Relaxed surfaces of PbGeO4 (Pbcn)

Miller indices refer to the conventional cell with roughly a = 4.8 Å, b = 11.7 Å, c = 5.0 Å. A slab's termination, or an adsorbate's site, needn't be the most stable one. Unless it was free, the lattice is the bulk crystal's, which may come from another functional.

A (111) slab (16 Ge, 64 O and 16 Pb atoms), relaxed in r2SCAN:
96
Lattice="6.824 0 0 3.2783 12.3429 0 0 0 27.1155" pbc="T T F"
O 4.283 4.056 7.231
O 7.061 7.519 7.54
O 2.185 2.296 7.647
O 4.296 7.444 7.651
O 9.308 11.713 7.653
Ge 5.661 8.508 8.147
O 6.844 10.041 8.05
O 5.819 2.094 8.19
Ge 3.921 2.595 8.188
O 1.908 5.409 8.427
O 4.436 9.881 8.441
Pb 7.529 3.509 8.46
Pb 9.037 9.811 8.464
Pb 4.089 5.606 8.66
O 3.939 0.778 8.812
O 6.28 5.214 8.996
Pb 5.684 11.609 9.021
Ge 5.804 0.438 9.125
Ge 7.508 6.627 9.069
O 8.895 7.947 9.428
O 0.825 0.592 9.579
O 3.803 3.467 9.745
O 6.096 7.865 9.792
O 8.809 11.177 10.126
O 0.98 3.13 10.54
O 3.802 6.385 10.776
O 5.747 1.348 10.857
O 7.902 6.322 10.932
O 6.008 10.833 10.972
Ge 0.734 1.468 11.333
Ge 2.432 7.622 11.265
O 3.663 9.031 11.392
O 2.586 1.118 11.526
Pb 4.172 2.616 11.655
Pb 5.822 8.744 11.711
O 5.45 4.413 11.925
O 7.996 8.859 11.892
Pb 7.605 4.565 12.2
Pb 9.216 10.664 12.199
O 3.964 12.151 12.267
O 2.931 4.281 12.439
Ge 4.187 5.66 12.466
Ge 5.8 11.834 12.531
O 5.574 6.928 12.787
O 7.371 2.433 12.911
O 7.637 11.97 12.903
O 2.793 6.894 12.955
O 5.589 10.174 13.368
O 4.513 2.169 13.748
O 2.465 0.373 14.213
O 7.309 5.449 14.16
O 2.731 9.91 14.205
O 4.528 5.415 14.328
Ge 4.302 0.509 14.585
Ge 5.915 6.683 14.65
O 7.171 8.062 14.676
O 6.138 0.192 14.849
Pb 0.887 1.679 14.916
Pb 2.498 7.778 14.916
O 2.107 3.484 15.224
O 4.652 7.93 15.19
Pb 4.28 3.599 15.404
Pb 5.93 9.727 15.461
O 7.517 11.225 15.589
O 6.439 3.312 15.723
Ge 9.368 10.875 15.783
Ge 7.67 4.72 15.85
O 4.094 1.51 16.143
O 2.2 6.021 16.183
O 6.301 5.958 16.34
O 4.355 10.995 16.258
O 9.122 9.213 16.576
O 1.294 1.166 16.989
O 4.006 4.478 17.324
O 6.299 8.875 17.37
O 9.277 11.751 17.537
O 1.207 4.396 17.687
Ge 2.594 5.716 18.046
Ge 4.298 11.905 17.99
Pb 4.418 0.734 18.095
O 3.822 7.129 18.12
O 6.164 11.565 18.304
Pb 6.013 6.737 18.456
Pb 1.065 2.532 18.652
O 5.667 2.462 18.675
O 8.194 6.934 18.689
Pb 2.573 8.834 18.655
Ge 6.182 9.748 18.928
O 4.283 10.248 18.926
Ge 4.441 3.835 18.968
O 3.258 2.302 19.065
O 0.794 0.63 19.462
O 5.806 4.899 19.464
O 7.917 10.047 19.469
O 3.041 4.824 19.576
O 5.819 8.287 19.885

A (101) slab (16 Ge, 64 O and 16 Pb atoms), relaxed in r2SCAN:
96
Lattice="6.824 0 0 0 11.8627 0 0 0 28.8654" pbc="T T F"
O 5.96 9.678 7.303
O 3.607 8.122 8.103
O 3.979 11.387 8.104
O 3.735 5.549 8.314
O 0.969 5.621 8.469
Pb 5.799 7.981 8.529
O 1.192 8.169 8.474
Ge 2.388 6.736 8.618
Pb 2.485 9.986 8.576
Ge 5.69 10.959 8.579
O 0.747 11.368 8.69
O 1.1 2.237 8.859
O 5.731 0.674 9.636
O 5.398 3.777 9.717
Pb 0.786 4.042 9.894
O 5.54 9.715 9.877
Ge 0.786 0.92 10.04
Ge 4.188 5.168 10.032
O 5.599 6.504 10.005
Pb 4.18 2.035 10.269
O 2.62 0.555 10.435
O 2.956 3.82 10.395
O 2.817 6.577 10.378
O 2.712 9.728 10.676
O 0.523 2.205 11.368
O 0.69 11.386 11.476
O 0.4 8.098 11.602
O 0.51 5.378 11.705
O 4.62 5.377 11.888
Ge 5.981 6.722 11.852
Ge 2.506 11.115 11.887
Pb 2.566 7.947 11.991
Pb 5.99 9.908 11.969
O 4.735 8.083 12.143
O 4.366 11.36 12.176
O 4.56 2.179 12.35
O 2.47 0.584 13.227
O 2.311 9.77 13.183
O 2.16 3.786 13.325
Pb 0.851 1.992 13.481
Ge 0.913 5.144 13.521
O 2.297 6.456 13.49
Ge 4.304 0.788 13.574
Pb 4.314 4.024 13.554
O 6.342 6.459 13.671
O 6.473 3.802 13.846
O 6.137 0.521 13.899
O 6.275 9.692 14.068
O 4.095 2.17 14.798
O 3.897 8.061 15.019
O 4.233 11.342 14.966
O 4.028 5.404 15.194
Ge 2.632 6.719 15.345
Pb 6.055 7.839 15.311
Ge 6.066 11.074 15.291
O 1.249 5.406 15.375
Pb 2.695 9.871 15.384
O 1.385 8.077 15.541
O 1.076 11.279 15.639
O 1.234 2.093 15.683
O 5.809 9.684 16.516
O 6.004 0.503 16.689
O 5.634 3.78 16.723
Pb 4.38 1.955 16.896
Pb 0.98 3.916 16.874
Ge 1.04 0.748 16.979
Ge 4.388 5.141 17.014
O 5.75 6.486 16.977
O 3.036 6.485 17.161
O 3.146 3.765 17.264
O 2.856 0.476 17.39
O 3.023 9.658 17.498
O 0.834 2.135 18.19
O 0.926 11.307 18.431
O 0.729 5.286 18.487
O 0.59 8.043 18.47
Pb 6.19 9.828 18.596
Ge 6.181 6.695 18.834
Ge 2.759 10.943 18.825
O 4.771 5.359 18.86
O 4.829 2.147 18.988
Pb 2.76 7.821 18.972
O 4.971 8.086 19.148
O 4.639 11.189 19.229
O 2.445 9.626 20.006
O 2.799 0.495 20.175
Ge 1.158 5.126 20.247
Ge 4.68 0.904 20.286
Pb 1.061 1.876 20.289
Pb 4.571 3.881 20.337
O 2.354 3.694 20.391
O 2.576 6.242 20.397
O 6.635 6.314 20.551
O 6.391 0.476 20.761
O 6.763 3.741 20.762
O 4.41 2.185 21.562

A (110) slab (12 Ge, 48 O and 12 Pb atoms), relaxed in r2SCAN:
72
Lattice="4.919 0 0 0 12.7708 0 0 0 27.2435" pbc="T T F"
O 3.451 3.097 6.825
O 3.927 9.483 6.825
O 3.151 6.368 7.375
O 4.228 12.754 7.375
Ge 3.532 1.565 7.763
Ge 3.847 7.95 7.763
O 1.905 1.117 8.23
O 0.554 7.502 8.23
Pb 3.609 4.549 8.418
Pb 3.77 10.934 8.418
O 4.317 2.437 9.121
O 3.061 8.822 9.121
O 1.844 3.98 9.524
O 0.616 10.365 9.524
Pb 1.256 1.855 10.038
Pb 1.203 8.24 10.038
O 4.576 5.412 10.204
O 2.802 11.797 10.204
O 0.309 0.006 10.63
O 2.151 6.391 10.63
Ge 1.216 4.805 11.077
Ge 1.243 11.191 11.077
O 2.959 1.501 11.328
O 4.42 7.887 11.328
O 0.549 3.156 11.628
O 1.911 9.541 11.628
Ge 3.665 6.231 11.712
Ge 3.714 12.617 11.712
O 2.774 4.601 12.136
O 4.604 10.986 12.136
O 0.297 5.612 12.562
O 2.162 11.997 12.562
Pb 3.718 2.809 12.908
Pb 3.66 9.194 12.908
O 4.461 0.725 13.178
O 2.918 7.11 13.178
O 2.001 2.157 14.066
O 0.458 8.542 14.066
Pb 1.259 0.073 14.335
Pb 1.201 6.459 14.335
O 4.622 3.656 14.682
O 2.757 10.041 14.682
O 2.145 4.667 15.108
O 0.315 11.052 15.108
Ge 1.254 3.036 15.532
Ge 1.205 9.422 15.532
O 4.37 6.111 15.615
O 3.008 12.497 15.615
O 0.499 1.381 15.915
O 1.96 7.766 15.915
Ge 3.703 4.462 16.167
Ge 3.675 10.848 16.167
O 2.768 2.876 16.613
O 4.61 9.262 16.613
O 0.343 3.855 17.04
O 2.117 10.241 17.04
Pb 3.716 1.027 17.205
Pb 3.663 7.413 17.205
O 3.075 5.288 17.72
O 4.303 11.673 17.72
O 1.858 0.445 18.123
O 0.602 6.831 18.123
Pb 1.31 4.719 18.826
Pb 1.149 11.104 18.826
O 4.365 1.765 19.013
O 3.014 8.151 19.013
Ge 1.072 1.317 19.481
Ge 1.387 7.703 19.481
O 1.768 2.899 19.868
O 0.691 9.284 19.868
O 1.468 6.17 20.418
O 0.992 12.556 20.418

A (100) slab (12 Ge, 48 O and 12 Pb atoms), relaxed in r2SCAN with the first 32 atoms held:
72
Lattice="4.919 0 0 0 11.8627 0 0 0 28.6184" pbc="T T F"
O 2.146 0.538 11.94
O 4.41 2.15 11.949
O 1.951 9.713 11.949
O 4.606 11.325 11.94
O 1.951 3.781 12.215
O 4.606 5.394 12.224
O 2.146 6.469 12.224
O 4.41 8.081 12.215
Pb 1.23 1.976 13.264
Ge 1.23 5.142 13.264
Ge 3.689 6.72 13.264
Pb 3.689 9.887 13.264
O 0.509 3.781 14.314
O 2.773 5.394 14.305
O 0.313 6.469 14.305
O 2.968 8.081 14.314
O 0.313 0.538 14.589
O 2.968 2.15 14.58
O 0.509 9.713 14.58
O 2.773 11.325 14.589
Ge 3.689 0.789 15.629
Pb 3.689 3.956 15.629
Pb 1.23 7.907 15.629
Ge 1.23 11.074 15.629
O 2.146 0.538 16.67
O 4.41 2.15 16.679
O 1.951 9.713 16.679
O 4.606 11.325 16.67
O 1.951 3.781 16.945
O 4.41 8.081 16.945
O 4.606 5.394 16.954
O 2.146 6.469 16.954
O 0.471 0.305 7.086
O 4.199 11.77 7.254
O 1.72 3.621 7.416
O 4.567 5.535 7.368
O 2.108 6.338 7.366
O 4.173 8.254 7.402
Ge 1.147 5.147 8.363
Ge 3.605 6.733 8.358
Pb 1.188 2.083 8.664
Pb 3.708 9.793 8.67
O 2.7 5.348 9.498
O 0.245 6.536 9.492
O 0.423 3.855 9.606
O 2.893 8.024 9.603
O 3.025 2.128 9.805
O 0.586 9.737 9.815
O 2.771 11.343 9.815
O 0.323 0.536 9.867
Ge 3.702 0.813 10.922
Pb 3.631 4.035 10.863
Pb 1.182 7.83 10.866
Ge 1.247 11.057 10.926
Pb 1.278 2.043 17.926
Ge 1.204 5.185 18.033
Ge 3.68 6.729 18.03
Pb 3.696 9.85 17.981
O 0.337 0.547 19.052
O 0.571 3.736 19.065
O 2.726 5.424 19.057
O 0.23 6.387 19.103
O 2.957 8.124 19.054
O 0.34 9.718 19.457
O 2.674 11.372 19.482
O 2.934 2.22 19.82
Ge 3.812 0.748 20.064
Pb 3.896 4.253 20.491
Ge 1.083 10.99 20.465
Pb 1.425 7.934 20.673
O 4.774 0.134 21.41
O 1.817 9.951 21.624
